Relaxed surfaces of ZrVGe (P4/nmm)

Miller indices refer to the conventional cell with roughly a = 3.7 Å, c = 7.2 Å. A slab's termination, or an adsorbate's site, needn't be the most stable one. Unless it was free, the lattice is the bulk crystal's, which may come from another functional.

A (001) slab (4 Ge, 4 V and 4 Zr atoms), relaxed in RPBE:
12
Lattice="3.7538 0 0 0 3.7538 0 0 0 27.7139" pbc="T T F"
Zr 2.815 2.815 7.728
Ge 0.938 0.938 8.306
V 2.815 0.938 10.137
V 0.938 2.815 10.137
Ge 2.815 2.815 11.974
Zr 0.938 0.938 12.837
Zr 2.815 2.815 14.877
Ge 0.938 0.938 15.74
V 2.815 0.938 17.577
V 0.938 2.815 17.577
Ge 2.815 2.815 19.408
Zr 0.938 0.938 19.986

A (001) slab with CO added as an adsorbate (1 C, 8 Ge, 1 O, 8 V and 8 Zr atoms), relaxed in RPBE with the first 16 atoms held:
26
Lattice="3.7538 3.7538 0 -3.7538 3.7538 0 0 0 27.7139" pbc="T T F"
Zr -0.938 2.815 6.478
Zr 2.815 2.815 6.478
Ge 0.938 0.938 7.056
Ge 0.938 4.692 7.056
V -0.938 0.938 8.887
V -2.815 2.815 8.887
V 0.938 2.815 8.887
V -0.938 4.692 8.887
Ge -0.938 2.815 10.724
Ge 2.815 2.815 10.724
Zr 0.938 0.938 11.587
Zr 0.938 4.692 11.587
Zr -0.938 2.815 13.627
Zr 2.815 2.815 13.627
Ge 0.938 0.938 14.49
Ge 0.938 4.692 14.49
V -2.822 2.827 16.314
V 0.933 2.807 16.31
V -0.927 4.688 16.267
V 2.802 4.693 16.355
Ge -0.936 2.943 18.136
Ge -0.947 6.434 18.132
Zr 0.719 0.923 18.917
Zr 1.143 4.697 18.976
C -0.787 0.873 20.5
O 1.913 4.625 21.139

A (001) slab with CO added as an adsorbate (1 C, 8 Ge, 1 O, 8 V and 8 Zr atoms), relaxed in RPBE with the first 16 atoms held:
26
Lattice="3.7538 3.7538 0 -3.7538 3.7538 0 0 0 27.7139" pbc="T T F"
Zr -0.938 2.815 6.478
Zr 2.815 2.815 6.478
Ge 0.938 0.938 7.056
Ge 0.938 4.692 7.056
V -0.938 0.938 8.887
V -2.815 2.815 8.887
V 0.938 2.815 8.887
V -0.938 4.692 8.887
Ge -0.938 2.815 10.724
Ge 2.815 2.815 10.724
Zr 0.938 0.938 11.587
Zr 0.938 4.692 11.587
Zr -0.938 2.815 13.627
Zr 2.815 2.815 13.627
Ge 0.938 0.938 14.49
Ge 0.938 4.692 14.49
V -0.948 0.958 16.297
V -2.795 2.806 16.297
V 0.94 2.818 16.337
V -0.936 4.694 16.337
Ge 2.894 2.894 18.125
Ge -0.982 2.771 18.16
Zr 0.859 4.613 18.847
Zr 1.068 1.068 18.918
C 1.96 1.96 20.767
O 2.38 2.38 21.783
